Relaxed structures: P212121 BaSiO3(001) on R-3c RhF3(11-20)

3 cells of BaSiO3(001) on 2 of RhF3(11-20), with [1-10] along [2-201]; the film is strained by +0.2% and −1.2% in the plane and +0.5% along its normal. The learned potential PET-MAD placed the film on the substrate, for up to three pairs of terminations. DFT then relaxed up to 6 Å on each side of the interface, with the rest of the substrate held and the rest of the film rigid, and the same atoms of each slab alone.

The interface (18 Ba, 120 F, 54 O, 40 Rh and 18 Si atoms), relaxed in r2SCAN+rVV10:
250
Lattice="0.9002 7.1248 0 -10.6162 0 0 0 0 56" pbc="T T F"
F -8.907 4.256 7.113
F -3.599 4.256 7.113
F -5.668 6.455 7.12
F -0.36 6.455 7.12
F -7.744 1.792 7.288
F -2.436 1.792 7.288
Rh -7.503 3.577 8.149
Rh -2.195 3.577 8.149
Rh -7.978 0.007 8.151
Rh -2.67 0.007 8.151
F -9.709 0.632 8.977
F -4.401 0.632 8.977
F -5.782 2.933 8.979
F -0.473 2.933 8.979
F -7.287 5.354 8.996
F -1.979 5.354 8.996
F -7.037 0.603 9.766
F -1.729 0.603 9.766
F -8.442 2.969 9.759
F -3.134 2.969 9.759
F -4.638 5.343 9.751
F 0.67 5.343 9.751
Rh -5.327 0.001 10.584
Rh -0.019 0.001 10.584
Rh -10.153 3.562 10.583
Rh -4.845 3.562 10.583
F -5.083 1.78 11.413
F 0.226 1.78 11.413
F -6.553 4.152 11.399
F -1.245 4.152 11.399
F -8.023 6.54 11.398
F -2.715 6.54 11.398
F -7.737 1.781 12.194
F -2.429 1.781 12.194
F -9.205 4.176 12.219
F -3.897 4.176 12.219
F -5.369 6.508 12.221
F -0.06 6.508 12.221
Rh -7.962 0 13.028
Rh -2.654 0 13.028
Rh -7.512 3.562 13.028
Rh -2.204 3.562 13.028
F -9.67 0.616 13.819
F -4.362 0.616 13.819
F -5.804 2.947 13.819
F -0.496 2.947 13.819
F -7.287 5.344 13.863
F -1.979 5.344 13.863
F -4.633 5.344 14.61
F 0.675 5.344 14.61
F -7.016 0.616 14.655
F -1.708 0.616 14.655
F -8.458 2.947 14.655
F -3.15 2.947 14.655
Rh -5.308 0 15.446
Rh 0 0 15.446
Rh -4.858 3.562 15.446
Rh 0.45 3.562 15.446
F -6.566 4.178 16.238
F -1.258 4.178 16.238
F -8.008 6.509 16.238
F -2.7 6.509 16.238
F -5.083 1.781 16.282
F 0.225 1.781 16.282
F -7.737 1.781 17.029
F -2.429 1.781 17.029
F -9.22 4.178 17.073
F -3.912 4.178 17.073
F -5.354 6.509 17.073
F -0.046 6.509 17.073
Rh -7.962 0 17.865
Rh -2.654 0 17.865
Rh -7.512 3.562 17.865
Rh -2.204 3.562 17.865
F -9.67 0.616 18.656
F -4.362 0.616 18.656
F -5.804 2.947 18.656
F -0.496 2.947 18.656
F -7.287 5.344 18.7
F -1.979 5.344 18.7
F -4.633 5.344 19.448
F 0.675 5.344 19.448
F -7.016 0.616 19.492
F -1.708 0.616 19.492
F -8.458 2.947 19.492
F -3.15 2.947 19.492
Rh -5.308 0 20.283
Rh 0 0 20.283
Rh -4.858 3.562 20.283
Rh 0.45 3.562 20.283
F -5.083 1.781 21.119
F 0.225 1.781 21.119
F -6.566 4.178 21.075
F -1.258 4.178 21.075
F -8.008 6.509 21.075
F -2.7 6.509 21.075
F -7.737 1.781 21.866
F -2.429 1.781 21.866
F -9.22 4.178 21.91
F -3.912 4.178 21.91
F -5.354 6.509 21.91
F -0.046 6.509 21.91
Rh -7.962 0 22.702
Rh -2.654 0 22.702
Rh -7.512 3.562 22.702
Rh -2.204 3.562 22.702
F -9.67 0.616 23.493
F -4.362 0.616 23.493
F -5.804 2.947 23.493
F -0.496 2.947 23.493
F -7.287 5.344 23.537
F -1.979 5.344 23.537
F -7.016 0.616 24.329
F -1.708 0.616 24.329
F -8.458 2.947 24.329
F -3.15 2.947 24.329
F -4.633 5.344 24.285
F 0.675 5.344 24.285
Rh -5.308 0 25.12
Rh 0 0 25.12
Rh -4.858 3.562 25.12
Rh 0.45 3.562 25.12
F 0.225 1.781 25.949
F -6.559 4.193 25.885
F -1.252 4.171 25.936
F -8.03 6.479 25.892
F -2.693 6.539 25.931
F -5.085 1.781 25.956
F -7.742 1.795 26.689
F -3.878 4.169 26.738
F -5.37 6.536 26.746
F -0.066 6.515 26.744
F -2.416 1.775 26.757
F -9.195 4.133 26.753
Rh -8.004 0.011 27.506
Rh -7.444 3.57 27.532
Rh -2.192 3.557 27.574
Rh -1.752 7.118 27.586
F -9.748 0.588 28.298
F -0.458 2.932 28.309
F -5.712 3.099 28.345
F -7.227 5.349 28.35
F -4.357 0.621 28.353
F -1.974 5.341 28.386
F -7.025 0.681 29.042
F -9.863 5.338 29.067
F -8.296 2.949 29.192
F -3.133 2.897 29.189
F -4.497 5.328 29.169
F -1.778 0.523 29.289
Rh -10.053 3.554 29.839
Rh -5.375 0.008 29.885
Rh -9.698 7.066 30.004
Rh -4.785 3.615 30.083
F -1.135 4.163 30.506
F -7.914 6.621 30.511
F -5.322 1.828 30.698
F -10.323 1.769 30.761
F -2.932 6.623 30.924
F -6.349 4.318 30.961
O -3.839 3.722 31.884
O 0.322 6.39 31.878
O -7.238 1.091 32.588
Ba -0.855 3.193 32.75
Ba -7.51 5.75 32.745
O -8.811 3.446 32.924
Ba -4.607 0.929 32.971
Si -0.464 6.757 33.239
Si -4.421 4.344 33.265
O -2.014 1.08 33.424
Si -8.207 2.027 33.401
O -4.889 5.854 33.357
O -1.677 5.671 33.578
O -9.576 1.168 33.831
O -5.695 3.433 33.804
O -3.333 4.029 34.49
O 0.465 6.437 34.597
O -7.578 2.222 34.968
Si -2.108 5.02 35.059
Si -9.874 0.327 35.218
Si -6.076 2.828 35.301
O -1.045 3.946 35.579
O -7.824 6.425 35.642
O -5.061 1.65 35.684
Ba -2.413 1.612 36.124
Ba -9.166 4.075 36.098
O -2.562 6.108 36.141
Ba -5.306 6.386 36.13
O -10.397 1.281 36.392
O -6.275 3.937 36.436
O -6.739 0.324 38.435
O -2.9 2.699 38.435
O -9.678 5.074 38.435
Ba -9.505 0.585 38.757
Ba -5.666 2.96 38.757
Ba -1.827 5.335 38.757
O -1.554 0.488 39.357
O -8.332 2.863 39.357
O -4.493 5.238 39.357
Si -2.108 1.969 39.618
Si -8.886 4.344 39.618
Si -5.047 6.719 39.618
O -4.633 0.543 39.994
O -0.795 2.918 39.994
O -7.572 5.293 39.994
O -2.9 2.034 41.082
O -9.678 4.409 41.082
O -5.839 6.784 41.082
Si -4.335 1.282 41.457
Si -0.496 3.657 41.457
Si -7.274 6.032 41.457
O -9.232 0.081 41.717
O -5.394 2.456 41.717
O -1.555 4.831 41.717
Ba -1.189 0.036 42.311
Ba -7.967 2.411 42.311
Ba -4.128 4.786 42.311
O -4.057 0.238 42.638
O -0.218 2.613 42.638
O -6.996 4.988 42.638
O -7.489 1.432 44.676
O -3.651 3.807 44.676
O 0.188 6.182 44.676
Ba -4.748 1.116 45.026
Ba -0.909 3.491 45.026
Ba -7.686 5.866 45.026
O -2.092 1.212 45.706
O -8.869 3.587 45.706
O -5.03 5.962 45.706
Si -8.294 2.095 45.888
Si -4.456 4.47 45.888
Si -0.617 6.845 45.888
O -9.598 1.12 46.208
O -5.759 3.495 46.208
O -1.921 5.87 46.208
O -7.492 2.011 47.342
O -3.653 4.386 47.342
O 0.185 6.761 47.342
Si -9.914 0.454 47.724
Si -6.075 2.829 47.724
Si -2.237 5.204 47.724
O -5.001 1.67 47.987
O -1.162 4.045 47.987
O -7.94 6.42 47.987
Ba -2.424 1.655 48.503
Ba -9.201 4.03 48.503
Ba -5.362 6.405 48.503
O -10.258 1.577 48.79
O -6.419 3.952 48.79
O -2.58 6.326 48.79

The strained slab of P212121 BaSiO3(001) alone (18 Ba, 54 O and 18 Si atoms), relaxed in r2SCAN+rVV10:
90
Lattice="0.9002 7.1248 0 -10.6162 0 0 0 0 30.24" pbc="T T F"
O -7.416 1.253 6.857
O -3.577 3.629 6.857
O 0.261 6.003 6.858
Ba -4.731 1.088 7.177
Ba -0.892 3.464 7.176
Ba -7.67 5.839 7.176
O -2.046 1.158 7.684
O -8.823 3.533 7.686
O -4.986 5.907 7.688
Si -8.262 2.052 7.936
Si -4.424 4.426 7.936
Si -0.585 6.802 7.936
O -9.621 1.142 8.315
O -5.782 3.515 8.315
O -1.945 5.893 8.316
O -7.521 2.029 9.447
O -3.682 4.405 9.447
O 0.155 6.781 9.447
Si -9.907 0.388 9.77
Si -6.067 2.761 9.771
Si -2.228 5.137 9.771
O -4.987 1.583 9.957
O -1.148 3.959 9.954
O -7.927 6.333 9.955
Ba -2.418 1.62 10.639
Ba -9.195 3.995 10.639
Ba -5.357 6.369 10.639
O -10.148 1.412 10.976
O -6.31 3.786 10.976
O -2.47 6.161 10.977
O -6.715 0.277 13.018
O -2.877 2.652 13.018
O -9.654 5.027 13.018
Ba -9.481 0.538 13.34
Ba -5.642 2.913 13.34
Ba -1.803 5.288 13.34
O -1.53 0.441 13.941
O -8.308 2.816 13.941
O -4.469 5.191 13.941
Si -2.084 1.922 14.201
Si -8.862 4.297 14.201
Si -5.023 6.672 14.201
O -4.609 0.496 14.578
O -0.771 2.871 14.578
O -7.548 5.246 14.578
O -2.876 1.987 15.666
O -9.654 4.362 15.666
O -5.815 6.737 15.666
Si -4.311 1.235 16.041
Si -0.472 3.61 16.041
Si -7.25 5.985 16.041
O -9.208 0.034 16.301
O -5.37 2.409 16.301
O -1.531 4.784 16.301
Ba -7.943 2.364 16.895
Ba -4.104 4.739 16.895
Ba -0.265 7.114 16.895
O -4.033 0.191 17.221
O -0.194 2.566 17.221
O -6.972 4.941 17.221
O -7.465 1.385 19.26
O -3.627 3.76 19.26
O 0.212 6.135 19.26
Ba -4.724 1.069 19.609
Ba -0.885 3.444 19.609
Ba -7.662 5.819 19.609
O -2.068 1.165 20.29
O -8.845 3.54 20.29
O -5.006 5.915 20.29
Si -8.271 2.048 20.472
Si -4.432 4.423 20.472
Si -0.593 6.798 20.472
O -9.574 1.073 20.792
O -5.735 3.448 20.792
O -1.897 5.823 20.792
O -7.468 1.964 21.926
O -3.629 4.339 21.926
O 0.21 6.714 21.926
Si -9.89 0.407 22.308
Si -6.051 2.782 22.308
Si -2.213 5.157 22.308
O -4.977 1.623 22.571
O -1.138 3.998 22.571
O -7.916 6.373 22.571
Ba -2.4 1.608 23.087
Ba -9.177 3.983 23.087
Ba -5.338 6.358 23.087
O -10.234 1.53 23.374
O -6.395 3.905 23.374
O -2.556 6.279 23.374

The interface (18 Ba, 120 F, 54 O, 40 Rh and 18 Si atoms), relaxed in r2SCAN+rVV10:
250
Lattice="0.9002 7.1248 0 -10.6162 0 0 0 0 56" pbc="T T F"
F -6.585 4.488 6.746
F -1.277 4.488 6.746
F -7.671 1.807 7.288
F -2.363 1.807 7.288
F -9.118 4.209 7.333
F -3.81 4.209 7.333
Rh -7.997 0.017 8.124
Rh -2.689 0.017 8.124
Rh -7.542 3.647 8.132
Rh -2.234 3.647 8.132
F -9.777 0.529 8.844
F -4.469 0.529 8.844
F -5.841 2.95 8.965
F -0.533 2.95 8.965
F -7.37 5.38 9.013
F -2.062 5.38 9.013
F -8.52 2.887 9.716
F -3.212 2.887 9.716
F -4.697 5.332 9.731
F 0.612 5.332 9.731
F -7.012 0.591 9.768
F -1.704 0.591 9.768
Rh -4.867 3.539 10.553
Rh 0.441 3.539 10.553
Rh -4.42 7.107 10.557
Rh 0.888 7.107 10.557
F -10.369 1.76 11.381
F -5.061 1.76 11.381
F -6.566 4.164 11.374
F -1.258 4.164 11.374
F -8.014 6.52 11.375
F -2.706 6.52 11.375
F -7.729 1.78 12.171
F -2.421 1.78 12.171
F -9.208 4.158 12.18
F -3.9 4.158 12.18
F -5.352 6.529 12.205
F -0.044 6.529 12.205
Rh -7.962 0 13.001
Rh -2.654 0 13.001
Rh -7.512 3.562 13.001
Rh -2.204 3.562 13.001
F -9.67 0.616 13.792
F -4.362 0.616 13.792
F -5.804 2.947 13.792
F -0.496 2.947 13.792
F -7.287 5.344 13.836
F -1.979 5.344 13.836
F -7.016 0.616 14.628
F -1.708 0.616 14.628
F -8.458 2.947 14.628
F -3.15 2.947 14.628
F -4.633 5.344 14.583
F 0.675 5.344 14.583
Rh -5.308 0 15.419
Rh 0 0 15.419
Rh -4.858 3.562 15.419
Rh 0.45 3.562 15.419
F -6.566 4.178 16.21
F -1.258 4.178 16.21
F -8.008 6.509 16.21
F -2.7 6.509 16.21
F -5.083 1.781 16.255
F 0.225 1.781 16.255
F -7.737 1.781 17.002
F -2.429 1.781 17.002
F -9.22 4.178 17.046
F -3.912 4.178 17.046
F -5.354 6.509 17.046
F -0.046 6.509 17.046
Rh -7.962 0 17.838
Rh -2.654 0 17.838
Rh -7.512 3.562 17.838
Rh -2.204 3.562 17.838
F -9.67 0.616 18.629
F -4.362 0.616 18.629
F -5.804 2.947 18.629
F -0.496 2.947 18.629
F -7.287 5.344 18.673
F -1.979 5.344 18.673
F -4.633 5.344 19.42
F 0.675 5.344 19.42
F -7.016 0.616 19.465
F -1.708 0.616 19.465
F -8.458 2.947 19.465
F -3.15 2.947 19.465
Rh -5.308 0 20.256
Rh 0 0 20.256
Rh -4.858 3.562 20.256
Rh 0.45 3.562 20.256
F -6.566 4.178 21.048
F -1.258 4.178 21.048
F -8.008 6.509 21.048
F -2.7 6.509 21.048
F -5.083 1.781 21.092
F 0.225 1.781 21.092
F -7.737 1.781 21.839
F -2.429 1.781 21.839
F -9.22 4.178 21.883
F -3.912 4.178 21.883
F -5.354 6.509 21.883
F -0.046 6.509 21.883
Rh -7.962 0 22.675
Rh -2.654 0 22.675
Rh -7.512 3.562 22.675
Rh -2.204 3.562 22.675
F -9.67 0.616 23.466
F -4.362 0.616 23.466
F -5.804 2.947 23.466
F -0.496 2.947 23.466
F -7.287 5.344 23.51
F -1.979 5.344 23.51
F -7.016 0.616 24.302
F -1.708 0.616 24.302
F -8.458 2.947 24.302
F -3.15 2.947 24.302
F -4.633 5.344 24.257
F 0.675 5.344 24.257
Rh -5.308 0 25.093
Rh 0 0 25.093
Rh -4.858 3.562 25.093
Rh 0.45 3.562 25.093
F -6.598 4.147 25.822
F -8.001 6.455 25.803
F -10.381 1.784 25.927
F -5.071 1.781 25.931
F -2.701 6.567 25.906
F -1.221 4.112 26.094
F -7.702 1.821 26.648
F -3.857 4.257 26.635
F -9.171 4.084 26.746
F -5.301 6.534 26.73
F -0.09 6.495 26.696
F -2.411 1.829 26.82
Rh -7.952 0.016 27.391
Rh -7.369 3.582 27.537
Rh -2.67 0.027 27.561
Rh -2.337 3.61 27.712
F -9.704 0.492 28.111
F -5.632 3.15 28.308
F -7.187 5.385 28.264
F -4.308 0.735 28.375
F -2.129 5.418 28.452
F 0.547 5.119 28.922
F -7.096 0.776 28.953
F -1.644 0.538 29.168
F -1.117 3.079 29.188
F -4.679 5.427 29.229
F -3.413 3.09 29.352
Rh -9.838 3.233 29.438
F -7.887 3.228 29.463
Rh -9.615 6.825 29.763
Rh -5.472 0.133 29.887
Rh -5.054 3.707 30.191
F -9.968 1.479 30.417
F -8.091 5.973 30.538
F -5.434 1.89 30.863
F -3.042 6.762 30.895
F -5.81 6.753 31.226
F 0.19 6.324 31.421
O -4.918 4.215 32.066
Ba -1.369 1.787 32.521
Ba -8.524 4.564 32.837
O -9.455 1.821 33.021
Ba -4.333 7.014 33.241
O -1.736 6.807 33.26
O -3.899 2.113 33.536
Si -4.472 3.58 33.544
O -0.445 4.313 33.58
O -7.159 6.567 33.729
Si -8.529 0.953 33.976
Si -0.857 5.78 34.079
O -7.093 1.77 34.183
O -3.344 4.595 34.167
O 0.57 6.57 34.44
O -5.699 3.837 34.601
Si -6.814 2.863 35.386
O -9.177 0.976 35.533
O -8.046 3.866 35.581
O -1.528 5.668 35.612
Si -3.059 5.043 35.748
Si -10.587 0.158 35.895
O -4.078 6.23 36.089
O -1.029 1.252 36.365
Ba -3.624 1.371 36.522
Ba 0.159 3.639 36.491
Ba -6.657 6.018 36.493
O -6.248 2.164 36.703
O -2.948 3.861 36.806
O -9.332 6.174 36.996
O -3.21 0.385 38.897
O -9.987 2.76 38.897
O -6.149 5.135 38.897
Ba -0.445 0.124 39.219
Ba -7.222 2.499 39.219
Ba -3.383 4.874 39.219
O -8.395 0.221 39.82
O -4.556 2.595 39.82
O -0.717 4.97 39.82
Si -4.002 1.115 40.08
Si -0.163 3.49 40.08
Si -6.941 5.865 40.08
O -5.316 0.166 40.457
O -1.477 2.541 40.457
O -8.254 4.916 40.457
O -3.21 1.05 41.545
O -9.988 3.425 41.545
O -6.149 5.8 41.545
Si -1.775 1.802 41.92
Si -8.553 4.176 41.92
Si -4.714 6.551 41.92
O -0.717 0.628 42.18
O -7.494 3.003 42.18
O -3.655 5.378 42.18
Ba -8.76 0.673 42.774
Ba -4.921 3.048 42.774
Ba -1.082 5.423 42.774
O -5.892 0.47 43.1
O -2.054 2.845 43.1
O -8.831 5.22 43.1
O -9.237 1.652 45.139
O -5.398 4.027 45.139
O -1.56 6.402 45.139
Ba -1.363 1.968 45.488
Ba -8.14 4.343 45.488
Ba -4.301 6.718 45.488
O -4.019 1.872 46.169
O -0.18 4.246 46.169
O -6.957 6.621 46.169
Si -8.432 0.988 46.351
Si -4.593 3.363 46.351
Si -0.754 5.738 46.351
O -7.129 1.964 46.671
O -3.29 4.338 46.671
O 0.549 6.714 46.671
O -9.235 1.072 47.805
O -5.396 3.447 47.805
O -1.557 5.822 47.805
Si -0.035 0.255 48.187
Si -6.812 2.63 48.187
Si -2.974 5.005 48.187
O -1.109 1.414 48.45
O -7.887 3.789 48.45
O -4.048 6.164 48.45
Ba -3.687 1.429 48.966
Ba 0.152 3.804 48.966
Ba -6.625 6.179 48.966
O -6.469 1.507 49.253
O -2.63 3.882 49.253
O -9.408 6.257 49.253

The interface (18 Ba, 120 F, 54 O, 40 Rh and 18 Si atoms), relaxed in r2SCAN+rVV10:
250
Lattice="0.9002 7.1248 0 -10.6162 0 0 0 0 57.6" pbc="T T F"
F -6.443 4.145 7.123
F -1.135 4.145 7.123
F -8.15 6.532 7.139
F -2.842 6.532 7.139
F -7.751 1.788 7.731
F -2.443 1.788 7.731
Rh -8.018 0.004 8.584
Rh -2.71 0.004 8.584
Rh -7.464 3.571 8.583
Rh -2.156 3.571 8.583
F -9.668 0.632 9.416
F -4.36 0.632 9.416
F -5.808 2.945 9.408
F -0.5 2.945 9.408
F -7.284 5.351 9.429
F -1.976 5.351 9.429
F -6.968 0.625 10.215
F -1.66 0.625 10.215
F -8.505 2.945 10.214
F -3.196 2.945 10.214
F -4.636 5.347 10.189
F 0.672 5.347 10.189
Rh -10.605 0.003 11.044
Rh -5.297 0.003 11.044
Rh -4.87 3.566 11.042
Rh 0.438 3.566 11.042
F -5.082 1.784 11.874
F 0.226 1.784 11.874
F -6.572 4.178 11.856
F -1.264 4.178 11.856
F -8.004 6.512 11.855
F -2.696 6.512 11.855
F -7.737 1.78 12.649
F -2.429 1.78 12.649
F -9.213 4.161 12.664
F -3.905 4.161 12.664
F -5.362 6.526 12.664
F -0.054 6.526 12.664
Rh -7.962 0 13.479
Rh -2.654 0 13.479
Rh -7.512 3.562 13.479
Rh -2.204 3.562 13.479
F -9.67 0.616 14.27
F -4.362 0.616 14.27
F -5.804 2.947 14.27
F -0.496 2.947 14.27
F -7.287 5.344 14.315
F -1.979 5.344 14.315
F -7.016 0.616 15.106
F -1.708 0.616 15.106
F -8.458 2.947 15.106
F -3.15 2.947 15.106
F -4.633 5.344 15.062
F 0.675 5.344 15.062
Rh -5.308 0 15.897
Rh 0 0 15.897
Rh -4.858 3.562 15.897
Rh 0.45 3.562 15.897
F -5.083 1.781 16.733
F 0.225 1.781 16.733
F -6.566 4.178 16.689
F -1.258 4.178 16.689
F -8.008 6.509 16.689
F -2.7 6.509 16.689
F -7.737 1.781 17.48
F -2.429 1.781 17.48
F -9.22 4.178 17.524
F -3.912 4.178 17.524
F -5.354 6.509 17.524
F -0.046 6.509 17.524
Rh -7.962 0 18.316
Rh -2.654 0 18.316
Rh -7.512 3.562 18.316
Rh -2.204 3.562 18.316
F -9.67 0.616 19.107
F -4.362 0.616 19.107
F -5.804 2.947 19.107
F -0.496 2.947 19.107
F -7.287 5.344 19.152
F -1.979 5.344 19.152
F -7.016 0.616 19.943
F -1.708 0.616 19.943
F -8.458 2.947 19.943
F -3.15 2.947 19.943
F -4.633 5.344 19.899
F 0.675 5.344 19.899
Rh -5.308 0 20.735
Rh 0 0 20.735
Rh -4.858 3.562 20.735
Rh 0.45 3.562 20.735
F -6.566 4.178 21.526
F -1.258 4.178 21.526
F -8.008 6.509 21.526
F -2.7 6.509 21.526
F -5.083 1.781 21.57
F 0.225 1.781 21.57
F -7.737 1.781 22.317
F -2.429 1.781 22.317
F -9.22 4.178 22.362
F -3.912 4.178 22.362
F -5.354 6.509 22.362
F -0.046 6.509 22.362
Rh -7.962 0 23.153
Rh -2.654 0 23.153
Rh -7.512 3.562 23.153
Rh -2.204 3.562 23.153
F -9.67 0.616 23.945
F -4.362 0.616 23.945
F -5.804 2.947 23.945
F -0.496 2.947 23.945
F -7.287 5.344 23.989
F -1.979 5.344 23.989
F -4.633 5.344 24.736
F 0.675 5.344 24.736
F -7.016 0.616 24.78
F -1.708 0.616 24.78
F -8.458 2.947 24.78
F -3.15 2.947 24.78
Rh -5.308 0 25.572
Rh 0 0 25.572
Rh -4.858 3.562 25.572
Rh 0.45 3.562 25.572
F -5.083 1.782 26.407
F 0.225 1.781 26.402
F -6.559 4.16 26.39
F -1.254 4.182 26.357
F -8.008 6.533 26.382
F -2.706 6.506 26.359
F -2.438 1.781 27.132
F -7.73 1.79 27.18
F -9.214 4.189 27.189
F -3.928 4.176 27.2
F -5.358 6.506 27.195
F -0.043 6.519 27.197
Rh -7.951 0.011 28.012
Rh -2.658 0.003 27.976
Rh -7.523 3.568 28.019
Rh -2.213 3.56 27.969
F -0.517 2.946 28.749
F -4.348 0.606 28.777
F -9.618 0.679 28.815
F -1.987 5.343 28.831
F -5.876 2.918 28.876
F -7.295 5.354 28.866
F -1.741 0.649 29.595
F -3.156 2.92 29.577
F -4.651 5.33 29.591
F 0.677 5.394 29.555
F -7.007 0.581 29.663
F -8.467 2.993 29.659
Rh -0.065 0.049 30.409
Rh 0.431 3.613 30.391
Rh -4.389 7.098 30.439
Rh -4.796 3.56 30.456
F -4.967 1.753 31.318
F 0.13 1.846 31.253
F -3.599 4.172 31.813
F -0.274 6.567 31.84
F -9.216 4.224 31.927
F -5.39 6.532 31.97
O -6.039 3.328 33.869
O -9.827 0.892 33.961
O -2.16 5.661 34.01
Ba -7.141 0.716 34.115
Ba 0.515 5.449 34.133
Ba -3.326 3.105 34.173
O -4.478 0.816 34.82
O -0.652 3.144 34.757
O -7.41 5.575 34.821
Si -0.085 1.672 35.038
Si -6.87 4.08 35.006
Si -3.031 6.456 35.075
O -1.42 0.748 35.42
O -8.207 3.15 35.376
O -4.38 5.537 35.417
O -9.947 1.673 36.534
O -6.092 3.992 36.492
O -2.285 6.426 36.577
Si -8.488 2.41 36.84
Si -1.728 0.04 36.892
Si -4.673 4.774 36.863
O -7.417 1.237 37.058
O -3.579 3.626 37.099
O 0.24 6.003 37.166
Ba -4.868 1.297 37.721
Ba -1.014 3.669 37.722
Ba -7.795 6.041 37.706
O -8.735 3.447 38.035
O -1.992 1.105 38.059
O -4.965 5.802 38.054
O -5.309 2.326 40.093
O -1.47 4.701 40.093
O -8.247 7.076 40.093
Ba -1.297 0.212 40.415
Ba -8.074 2.587 40.415
Ba -4.235 4.962 40.415
O -3.963 0.115 41.015
O -0.124 2.49 41.015
O -6.901 4.865 41.015
Si -4.517 1.596 41.276
Si -0.678 3.97 41.276
Si -7.455 6.345 41.276
O -7.042 0.169 41.652
O -3.203 2.544 41.652
O -9.98 4.919 41.652
O -5.308 1.661 42.74
O -1.47 4.036 42.74
O -8.247 6.41 42.74
Si -6.744 0.909 43.115
Si -2.905 3.284 43.115
Si -9.682 5.659 43.115
O -7.802 2.083 43.375
O -3.963 4.457 43.375
O -0.124 6.832 43.375
Ba 0.241 2.037 43.969
Ba -6.536 4.412 43.969
Ba -2.697 6.787 43.969
O -2.626 2.24 44.296
O -9.404 4.615 44.296
O -5.565 6.99 44.296
O -9.898 1.059 46.334
O -6.059 3.434 46.334
O -2.22 5.809 46.334
Ba -7.156 0.742 46.684
Ba -3.317 3.117 46.684
Ba 0.522 5.492 46.684
O -4.5 0.839 47.364
O -0.661 3.214 47.364
O -7.439 5.589 47.364
Si -0.087 1.722 47.546
Si -6.864 4.097 47.546
Si -3.025 6.472 47.546
O -1.39 0.747 47.866
O -8.168 3.122 47.866
O -4.329 5.497 47.866
O -9.9 1.638 49
O -6.061 4.013 49
O -2.223 6.388 49
Si -1.706 0.081 49.382
Si -8.484 2.456 49.382
Si -4.645 4.83 49.382
O -7.409 1.297 49.645
O -3.57 3.671 49.645
O 0.268 6.046 49.645
Ba -4.832 1.282 50.162
Ba -0.993 3.657 50.162
Ba -7.77 6.032 50.162
O -2.05 1.203 50.448
O -8.827 3.578 50.448
O -4.988 5.953 50.448
